Relaxed surfaces of LiCrN2 (I-42d)

Miller indices refer to the conventional cell with roughly a = 4.6 Å, c = 8.3 Å. A slab's termination, or an adsorbate's site, needn't be the most stable one. Unless it was free, the lattice is the bulk crystal's, which may come from another functional.

A (101) slab (12 Cr, 12 Li and 24 N atoms, net moment 12 μB), relaxed in r2SCAN:
48
Lattice="4.5686 0 0 0 9.5154 0 0 0 26.3026" pbc="T T F"
N 3.113 8.289 7.368
Li 2.744 1.032 7.516
Li 4.393 6.744 7.781
N 3.427 5.037 8.378
N 1.173 0.262 8.462
Cr 2.259 8.397 8.702
Cr 4.463 3.667 8.784
N 3.68 2.075 9.018
N 1.375 6.899 9.126
Cr 2.266 5.467 9.614
Cr 4.561 0.694 9.662
N 1.196 4.127 9.916
N 3.421 8.931 9.997
Li 2.28 2.494 10.592
Li 4.567 7.308 10.684
N 0.838 1.092 11.147
N 3.138 5.859 11.133
Li 4.558 4.407 11.661
Li 2.274 9.16 11.692
N 3.408 2.793 12.376
N 1.142 7.56 12.406
Cr 2.282 6.227 12.63
Cr 4.552 1.471 12.665
N 1.418 4.773 13.128
N 3.702 9.508 13.175
Cr 2.268 3.294 13.637
Cr 4.567 8.054 13.672
N 1.124 1.973 13.926
N 3.426 6.721 13.897
Li 2.273 0.358 14.641
Li 4.558 5.121 14.61
N 3.122 3.674 15.155
N 0.854 8.422 15.169
Li 2.283 6.973 15.618
Li 4.564 2.272 15.711
N 1.136 5.35 16.306
N 3.481 0.638 16.386
Cr 2.277 4.071 16.641
Cr 4.55 8.814 16.689
N 3.66 7.382 17.177
N 1.396 2.691 17.285
Cr 2.178 1.099 17.519
Cr 4.544 5.884 17.6
N 3.458 4.504 17.841
N 1.143 9.244 17.924
Li 2.108 7.537 18.522
Li 0.46 3.733 18.787
N 0.828 5.991 18.935

A (101) slab (6 Cr, 6 Li and 12 N atoms, net moment 6 μB), relaxed in r2SCAN with the first 8 atoms held:
24
Lattice="4.5686 0 0 -2.2843 4.7577 0 0 0 25.5577" pbc="T T F"
Li 2.284 2.564 11.148
N 0.864 1.101 11.648
Li 0 4.395 12.149
N -1.142 2.798 12.894
Cr 0 1.467 13.151
N 3.705 0.004 13.652
Cr 2.284 3.298 14.153
N 1.142 1.968 14.41
Li 2.199 4.658 7.42
N 0.835 3.358 7.731
Li 2.066 1.929 8.467
N 1.123 0.235 8.849
Cr -0.009 3.65 9.091
N -0.882 2.168 9.617
Cr -0.018 0.723 10.161
N 1.132 4.154 10.385
Li 2.281 0.366 15.135
N -1.426 3.67 15.64
Li -0.009 2.238 16.201
N 3.463 0.616 16.87
Cr 2.28 4.037 17.162
N 1.469 2.582 17.679
Cr 2.213 1.056 18.041
N -1.146 4.497 18.361

A (112) slab (10 Cr, 10 Li and 20 N atoms, net moment 10 μB), relaxed in r2SCAN with the first 8 atoms held:
40
Lattice="5.2777 0 0 0 6.4609 0 0 0 25.2925" pbc="T T F"
N 0.618 1.812 12.249
N 3.257 6.264 12.249
N 3.016 3.427 12.56
N 0.377 4.649 12.56
Li 1.323 0 13.043
Li 3.962 1.615 13.043
Cr 1.323 3.23 13.043
Cr 3.962 4.846 13.043
N 4.769 1.898 7.316
N 2.13 6.179 7.316
Li 2.726 1.645 7.489
N 1.765 3.437 7.53
N 4.403 4.639 7.53
Li 0.087 6.431 7.489
Cr 0.071 3.231 7.943
Cr 2.71 4.846 7.943
N 0.035 3.028 9.786
N 2.674 5.048 9.786
N 4.993 0.215 10.046
N 2.355 1.4 10.046
Cr 3.309 0 10.506
Cr 0.67 1.615 10.506
Li 3.329 3.211 10.475
Li 0.691 4.865 10.475
N 1.275 3.048 14.825
N 3.914 5.028 14.825
N 1.049 0.187 15.105
N 3.688 1.428 15.105
Li 4.614 3.215 15.506
Li 1.976 4.861 15.506
Cr 1.993 1.618 15.59
Cr 4.631 6.458 15.59
N 1.943 1.735 17.376
N 4.582 6.341 17.376
Li 2.711 0.015 17.93
Li 0.072 1.6 17.93
Cr 2.666 3.245 17.997
N 4.417 3.302 17.979
Cr 0.028 4.831 17.997
N 1.778 4.774 17.979

A (213) slab (14 Cr, 14 Li and 28 N atoms, net moment 14 μB), relaxed in r2SCAN with the first 21 atoms held:
56
Lattice="5.2777 0 0 1.9774 10.0224 0 0 0 25.4013" pbc="T T F"
N 2.355 7.091 10.745
Cr 3.3 5.596 10.851
N 5.234 8.732 10.856
Cr 5.939 7.158 11.262
N 0.618 0.652 11.368
Li 3.3 8.72 11.674
Li 3.962 0.26 12.086
N 3.016 2.135 12.08
N 5.655 3.316 12.392
Cr 1.323 1.822 12.497
N 3.257 4.958 12.503
Cr 3.962 3.383 12.909
N 5.896 6.9 13.015
Li 1.323 4.945 13.321
Li 3.962 6.507 13.733
N 3.016 8.382 13.727
N 5.655 9.564 14.039
N 1.28 1.183 14.15
Cr 6.601 8.069 14.144
Cr 3.962 9.631 14.556
N 3.918 3.125 14.662
N 1.752 3.448 7.114
Li 2.529 1.675 7.324
N 4.356 4.718 7.423
Cr 5.406 3.403 7.711
N 2.035 6.178 7.749
Cr 2.657 4.741 7.967
Li 5.312 6.382 8.12
N 4.68 8.276 8.234
Li 2.671 7.872 8.653
N 6.987 9.691 8.842
N 2.314 0.879 9.092
N 5.189 2.428 9.212
Cr 5.264 9.381 9.202
Cr 0.642 0.91 9.608
N 2.636 4.416 9.772
Li 3.29 2.473 10.062
N 4.982 5.916 10.434
Li 5.966 4.063 10.476
Li 4.622 1.188 14.875
Li 1.967 2.774 15.341
N 1.007 4.603 15.363
N 3.703 5.796 15.646
Cr 4.618 4.315 15.792
N 6.555 7.497 15.823
Cr 1.98 5.889 16.196
N 3.913 9.295 16.305
Li 4.654 7.403 16.435
Li 2.033 8.966 16.914
Cr 2.654 0.597 17.289
N 4.411 0.632 17.384
N 4.502 3.663 17.381
N 1.751 2.102 17.591
Cr 5.289 2.113 17.779
N 1.907 5.666 17.751
Li 2.632 3.845 18.09

A (111) slab (14 Cr, 14 Li and 28 N atoms, net moment 14 μB), relaxed in r2SCAN with the first 21 atoms held:
56
Lattice="6.4609 0 0 -3.2305 8.9502 0 0 0 24.6313" pbc="T T F"
N 1.812 6.74 10.52
Li 0 7.784 10.713
Cr 3.23 7.784 10.713
N 0.197 4.353 10.906
N 3.034 4.211 11.273
Li -1.615 5.255 11.466
Cr 1.615 5.255 11.466
N 4.649 1.824 11.659
N 1.812 1.682 12.026
Li 0 2.726 12.219
Cr 3.23 2.726 12.219
N 3.427 8.245 12.412
N -0.197 8.103 12.779
Cr 1.615 0.197 12.972
Li 4.846 0.197 12.972
N 1.419 5.716 13.165
N -1.419 5.574 13.532
Cr 0 6.618 13.725
Li 3.23 6.618 13.725
N 3.427 3.187 13.919
N -0.197 3.045 14.285
N 1.321 8.2 7.263
N -1.444 7.935 7.523
Li 3.185 8.737 7.721
Cr -0.004 8.9 7.764
N 3.476 5.713 8.043
Li 1.538 6.287 8.047
N -0.244 5.361 8.293
Cr -1.632 6.434 8.433
N 1.333 3.129 8.75
Li 3.224 3.89 9.007
N 5.029 2.789 9.06
Cr -0.004 3.873 9.184
N 3.383 0.538 9.452
N 6.237 0.329 9.761
Li 1.576 1.431 9.948
Cr 4.834 1.362 9.96
N -1.822 6.945 10.198
Li 1.601 4.021 14.382
Cr 4.849 4.089 14.491
N 1.424 0.651 14.668
N 5.023 0.567 14.969
Cr -0.006 1.542 15.221
Li 3.202 1.535 15.175
N 0.164 7.076 15.467
Li -1.583 8.049 15.918
Cr 1.633 7.99 15.867
N 3.121 7.032 16.052
N 4.764 4.488 16.225
Cr 3.212 5.347 16.543
Li 0.06 5.365 16.537
N 0.13 1.897 16.917
N 1.754 4.398 16.894
N 2.992 1.837 17.221
Li 4.77 2.723 17.234
Cr 1.649 2.699 17.394

A (102) slab (28 Cr, 28 Li and 56 N atoms, net moment 28 μB), relaxed in r2SCAN with the first 46 atoms held:
112
Lattice="9.1371 0 0 0 12.3757 0 0 0 25.0646" pbc="T T F"
N 3.705 1.268 10.409
N 8.273 1.268 10.409
Cr 0 2.815 10.409
Cr 4.569 2.815 10.409
Li 0 5.909 10.409
Li 4.569 5.909 10.409
N 3.148 7.456 10.409
N 7.717 7.456 10.409
Li 0 9.003 10.409
Li 4.569 9.003 10.409
Cr 0 12.097 10.409
Cr 4.569 12.097 10.409
N 3.426 4.156 10.596
N 7.995 4.156 10.596
N 1.142 2.881 11.762
N 5.711 2.881 11.762
Li 2.284 1.128 11.95
Li 6.853 1.128 11.95
Cr 2.284 4.222 11.95
Cr 6.853 4.222 11.95
N 1.42 5.769 11.95
N 5.989 5.769 11.95
Cr 2.284 7.316 11.95
Cr 6.853 7.316 11.95
Li 2.284 10.41 11.95
Li 6.853 10.41 11.95
N 0.864 11.957 11.95
N 5.433 11.957 11.95
N 1.142 8.658 12.137
N 5.711 8.658 12.137
N 3.426 7.382 13.303
N 7.995 7.382 13.303
Li 0 2.536 13.49
Li 4.569 2.536 13.49
N 3.148 4.083 13.49
N 7.717 4.083 13.49
Li 0 5.63 13.49
Li 4.569 5.63 13.49
Cr 0 8.724 13.49
Cr 4.569 8.724 13.49
N 3.705 10.271 13.49
N 8.273 10.271 13.49
Cr 0 11.817 13.49
Cr 4.569 11.817 13.49
N 3.426 0.783 13.678
N 7.995 0.783 13.678
N 4.986 4.429 6.553
N 7.521 1.985 7.214
Cr 4.707 6.012 7.331
Li 4.753 12.061 7.349
Cr 8.833 3.07 7.42
Cr 6.228 3.49 7.356
N 7.827 4.563 7.438
N 3.391 7.288 7.54
N 7.906 7.593 7.524
Li 8.989 9.303 7.507
N 3.198 10.894 7.497
N 7.664 10.865 7.516
Li 8.694 0.166 7.571
Cr 8.841 6.104 7.563
Li 4.288 9.123 7.567
N 1.123 6.184 8.717
N 0.826 2.909 8.807
N 5.698 6.339 8.795
Cr 2.262 7.491 8.81
N 1.48 9.095 8.791
Cr 2.286 10.699 8.808
N 5.473 3.066 8.937
Cr 6.802 7.667 8.883
N 5.893 9.174 8.861
Cr 6.832 10.702 8.874
Li 6.741 1.414 9.029
Li 2.132 4.457 9.023
N 1.076 12.036 8.982
N 5.701 12.075 9.035
Li 2.133 1.361 9.082
Li 6.775 4.844 9.324
N 3.403 10.787 10.221
N 7.995 10.772 10.244
N 1.127 11.9 14.793
N 5.689 11.859 14.843
Li 6.841 7.039 14.937
N 5.359 8.511 14.941
Li 6.814 10.134 14.899
Li 2.191 7.156 14.99
N 0.748 8.588 15.024
Cr 6.863 0.807 15.083
Cr 2.295 0.863 15.068
N 6.036 2.41 15.119
N 1.484 2.466 15.116
Cr 6.916 3.95 15.071
Cr 2.336 4.024 15.078
N 5.85 5.29 15.106
N 1.22 5.368 15.14
Li 1.796 10.238 15.794
N 3.509 4.218 16.324
N 7.705 0.507 16.415
N 3.186 0.633 16.375
Li 8.986 2.169 16.398
Li 4.375 2.327 16.369
N 8.072 4.049 16.351
Cr 0.175 5.337 16.583
Cr 4.881 5.372 16.637
N 7.318 9.113 16.649
Li 4.581 11.603 16.557
Cr 5.534 8.62 16.726
Cr 8.984 8.583 16.658
N 9.098 6.877 17.237
N 4.957 6.973 17.204
N 4.587 9.774 17.229
Li 8.189 10.988 17.276
N 0.657 9.691 17.46
